Relaxed surfaces of BiGaGe14 (F-43m)

Miller indices refer to the conventional cell with roughly a = 11.5 Å. A slab's termination, or an adsorbate's site, needn't be the most stable one. Unless it was free, the lattice is the bulk crystal's, which may come from another functional.

A (111) slab (2 Bi, 2 Ga and 28 Ge atoms), relaxed in r2SCAN with the first 16 atoms held:
32
Lattice="8.1555 0 0 -4.0778 7.0629 0 0 0 25.298" pbc="T T F"
Ge 2.202 1.271 10.471
Ge 5.953 1.271 10.471
Ge 4.078 4.52 10.471
Ge 0 4.709 10.474
Bi 0 0 11.37
Ge -1.992 3.559 11.409
Ge 1.992 3.559 11.409
Ge 0 7.008 11.409
Ge 4.078 0.06 13.889
Ge 2.091 3.501 13.889
Ge 6.064 3.501 13.889
Ge 0 0 14.067
Ge 0 2.409 14.661
Ga 4.078 2.354 14.7
Ge -1.992 5.858 14.661
Ge 1.992 5.858 14.661
Ge 4.078 2.354 6.725
Ge 0 2.329 7.643
Ge -2.061 5.899 7.643
Ge 2.061 5.899 7.643
Ga 0 4.709 7.929
Ge 2.15 1.241 7.961
Ge 6.006 1.241 7.961
Ge 4.078 4.58 7.961
Ge 0 2.334 17.148
Ge -2.056 5.896 17.148
Ge 2.056 5.896 17.148
Ge 4.078 2.354 17.239
Ge 2.03 1.172 17.888
Ge 6.125 1.172 17.888
Ge 4.078 4.719 17.888
Bi 0 4.709 18.507

A (111) slab (2 Bi, 2 Ga and 28 Ge atoms), relaxed in r2SCAN with the first 16 atoms held:
32
Lattice="8.1555 0 0 -4.0778 7.0629 0 0 0 25.3474" pbc="T T F"
Ge 4.078 0.06 10.647
Ge 2.091 3.501 10.647
Ge 6.064 3.501 10.647
Ge 0 0 10.826
Ge 0 2.409 11.42
Ge -1.992 5.858 11.42
Ge 1.992 5.858 11.42
Ga 4.078 2.354 11.458
Ge 0 2.166 13.889
Ge 4.078 2.354 13.891
Ge -2.202 5.98 13.889
Ge 2.202 5.98 13.889
Ge 2.086 1.204 14.827
Ge 6.069 1.204 14.827
Bi 0 4.709 14.788
Ge 4.078 4.654 14.827
Ge 2.163 1.249 6.97
Ge 5.992 1.249 6.97
Ge 4.078 4.565 6.97
Ge 0 4.709 7.902
Bi 0 0 8.067
Ge 4.078 0.119 8.137
Ge 2.142 3.472 8.137
Ge 6.014 3.472 8.137
Ge 2.085 1.204 17.343
Ge 6.07 1.204 17.343
Ge 4.078 4.655 17.343
Ga 0 0 17.621
Ge 0 4.709 17.57
Ge 4.078 0.033 18.16
Ge 2.068 3.515 18.16
Ge 6.088 3.515 18.16

A (100) slab (2 Bi, 2 Ga and 28 Ge atoms), relaxed in r2SCAN with the first 16 atoms held:
32
Lattice="8.1555 0 0 0 8.1555 0 0 0 24.6558" pbc="T T F"
Ge 2.202 0 10.035
Ge 5.953 0 10.035
Ge 2.091 4.078 10.187
Ge 6.064 4.078 10.187
Ge 0 4.078 11.525
Bi 0 0 11.592
Ga 4.078 4.078 11.592
Ge 4.078 0 11.659
Ge 4.078 2.091 12.997
Ge 4.078 6.064 12.997
Ge 0 2.202 13.149
Ge 0 5.953 13.149
Ge 2.086 1.992 14.476
Ge 6.069 1.992 14.476
Ge 2.086 6.164 14.476
Ge 6.069 6.164 14.476
Ge 0 1.368 7.114
Ge 4.078 6.83 7.128
Ge 4.078 1.143 7.896
Ge 0 7.089 7.905
Ge 2.139 6.1 8.642
Ge 6.016 6.1 8.642
Ge 1.908 2.066 8.655
Ge 6.247 2.066 8.655
Ge 2.124 4.029 15.859
Ge 6.032 4.029 15.859
Ge 2.196 0.043 15.974
Ge 5.96 0.043 15.974
Ge 0 4.878 16.712
Ga 0 7.458 16.713
Ge 4.078 0.499 17.58
Bi 4.078 3.451 17.71

A (311) slab (3 Bi, 3 Ga and 42 Ge atoms), relaxed in r2SCAN with the first 19 atoms held:
48
Lattice="8.1555 0 0 -4.0778 13.5244 0 0 0 24.7993" pbc="T T F"
Ge 2.202 0.664 10.614
Ge 5.953 0.664 10.614
Ge 0 7.44 10.708
Ge 4.078 7.475 10.893
Bi 0 0 12.023
Ge -1.992 6.719 12.003
Ge 1.992 6.719 12.003
Ge 0 13.496 12.083
Ge 0 11.034 12.402
Ge 2.091 4.287 12.491
Ge 6.064 4.287 12.491
Ge 4.078 10.869 12.492
Ge 0 3.717 13.701
Ga 4.078 3.688 13.762
Ge -1.992 10.493 13.782
Ge 1.992 10.493 13.782
Ge -2.202 8.041 14.092
Ge 2.202 8.041 14.092
Ge 4.078 1.293 14.185
Ge 0.14 1.02 7.317
Ge 4.307 0.818 8.122
Bi 3.48 6.074 8.37
Ge 2.392 13.09 8.419
Ge -2.018 13.171 8.398
Ge 2.211 10.487 8.5
Ge 0.057 3.232 8.917
Ge 4.128 3.355 8.992
Ge 0.787 5.621 9.06
Ge -1.871 10.839 9.409
Ga 0.339 9.942 10.099
Ge 4.049 9.951 10.167
Ge 6.174 3.107 10.348
Ge 2.105 3.09 10.371
Ge 0.018 1.301 14.448
Ge 2.1 0.455 15.54
Ge 6.04 0.43 15.56
Ge 4.076 7.628 15.623
Bi 0 7.8 15.714
Ge -0.037 5.002 15.936
Ge 4.242 5.026 15.966
Ge -1.905 11.474 16.041
Ge 1.945 11.453 16.049
Ga 4.113 10.224 16.388
Ge 2.088 4.099 16.691
Ge 6.999 2.231 16.955
Ge 0.01 10.39 17.287
Ge 1.323 1.915 17.429
Ge 6.207 4.499 17.504

A (211) slab (5 Bi, 5 Ga and 70 Ge atoms), relaxed in r2SCAN with the first 32 atoms held:
80
Lattice="8.1555 0 0 0 19.9768 0 0 0 25.145" pbc="T T F"
Ge 1.876 14.217 10.728
Ge 6.28 14.217 10.728
Ge 1.992 6.62 10.795
Ge 6.164 6.62 10.795
Ge 2.086 16.686 10.849
Ge 6.069 16.686 10.849
Ge 2.091 4.14 10.852
Ge 6.064 4.14 10.852
Ge 0 3.368 11.944
Ge 0 10.799 11.939
Ge 4.078 0.897 11.999
Ga 4.078 3.329 11.999
Ge 4.078 10.621 11.999
Bi 4.078 13.318 11.999
Ge 0 13.279 12.054
Ge 0 0.899 12.188
Ge 2.202 7.558 13.082
Ge 5.953 7.558 13.082
Ge 2.086 19.938 13.149
Ge 6.069 19.938 13.149
Ge 1.992 10.027 13.204
Ge 6.164 10.027 13.204
Ge 1.987 17.458 13.206
Ge 6.169 17.458 13.206
Ge 4.078 4.14 14.293
Ge 4.078 16.686 14.299
Ge 0 3.962 14.353
Ge 4.078 6.62 14.408
Bi 0 6.659 14.353
Ge 0 14.214 14.353
Ga 0 16.647 14.353
Ge 4.078 14.217 14.542
Ge 4.14 14.03 6.879
Bi 4.802 6.836 7.039
Ge 7.689 6.714 7.16
Ge 7.511 16.667 7.303
Ga 5.044 16.167 7.769
Ge 4.157 4.363 7.875
Ge 8.024 4.427 7.904
Ge 8.071 14.393 7.862
Ge 5.923 0.604 8.078
Ge 2.254 0.778 8.05
Ge 5.979 13.232 8.389
Ge 2.173 13.458 8.362
Ge 6.099 3.044 8.547
Ge 2.006 3.282 8.507
Ge 6.112 10.885 8.904
Ge 1.957 11.061 8.879
Bi 0.034 0.078 9.565
Ge 8.141 7.397 9.568
Ga 0.006 9.832 9.591
Ge 4.007 9.92 9.597
Ge 8.152 17.312 9.641
Ge 4.06 17.535 9.58
Ge 4.066 0.05 9.665
Ge 4.091 7.416 9.671
Ge 2.089 0.828 15.503
Ge 6.173 0.781 15.521
Ge 6.087 3.271 15.541
Ge 2.012 13.288 15.521
Ge 6.166 13.263 15.534
Ge 2.041 3.33 15.558
Ge 1.885 10.813 15.567
Ge 6.136 10.791 15.591
Ga 3.992 9.779 16.234
Ge 0.072 19.731 16.397
Ge 4.134 17.483 16.67
Ge 4.089 7.388 16.776
Ge 8.023 17.315 16.806
Ge 7.999 7.843 16.97
Ge 8.098 10.317 17.037
Bi 4.115 0.175 17.221
Ge 7.096 4.66 17.301
Ge 1.842 6.452 17.281
Ge 5.171 14.614 17.344
Ge 2.074 16.348 17.323
Ge 2.705 14.058 17.837
Ge 1.351 4.149 17.858
Ge 6.103 6.704 18.172
Ge 5.993 16.737 18.243

A (100) slab (4 Bi, 4 Ga and 56 Ge atoms), relaxed in r2SCAN:
64
Lattice="11.5336 0 0 0 11.5336 0 0 0 26.1274" pbc="T T F"
Bi 0.194 10.73 7.174
Ge 3.171 2.289 7.263
Ga 4.976 0.674 7.946
Ge 1.954 8.785 8.151
Ge 7.299 1.432 8.454
Ge 10.629 4.812 8.492
Ge 1.406 1.268 8.748
Ge 4.144 9.966 8.72
Ge 4.001 3.736 9.032
Ge 0.988 6.658 8.957
Ge 9.845 9.775 9.036
Ge 7.975 7.907 9.154
Ge 6.089 2.917 10.033
Ge 11.52 2.92 10.025
Ge 8.616 0.093 10.121
Ge 8.904 5.793 10.09
Ge 5.758 8.642 10.128
Ge 2.898 5.642 10.193
Ge 2.829 11.474 10.278
Ge 0.077 8.649 10.371
Ge 4.215 1.713 11.384
Ge 10.177 1.443 11.543
Ge 7.318 4.455 11.544
Ge 7.335 10.04 11.533
Ge 1.602 4.033 11.57
Ge 4.412 7.061 11.557
Ge 10.012 7.339 11.715
Ge 1.44 10.136 11.791
Ge 8.743 2.935 12.899
Ge 2.91 8.534 12.918
Bi 5.765 0.159 12.996
Ga 5.786 5.684 13.027
Ga 0.019 0.083 13.101
Bi 11.532 5.608 13.132
Ge 2.976 2.832 13.229
Ge 8.677 8.766 13.209
Ge 7.207 7.164 14.336
Ge 4.245 9.962 14.412
Ge 1.551 1.312 14.583
Ge 7.369 1.734 14.557
Ge 4.411 4.324 14.584
Ge 1.568 7.26 14.594
Ge 10.178 10.24 14.57
Ge 9.982 4.054 14.744
Ge 8.596 5.826 15.849
Ge 5.844 8.652 15.756
Ge 8.665 0.125 15.934
Ge 2.849 5.674 16.006
Ge 11.525 8.658 16
Ge 3.138 11.508 16.037
Ge 0.322 2.85 16.094
Ge 5.753 2.847 16.103
Ge 2.208 9.393 16.973
Ge 9.768 2.031 17.095
Ge 4.078 7.526 17.092
Ge 6.755 10.642 17.171
Ge 7.173 4.499 17.379
Ge 9.911 7.335 17.408
Ge 4.862 0.955 17.635
Ge 1.532 4.335 17.673
Ge 7.721 8.515 17.976
Ga 10.743 5.092 18.181
Ge 8.938 3.478 18.865
Bi 5.961 6.57 18.953
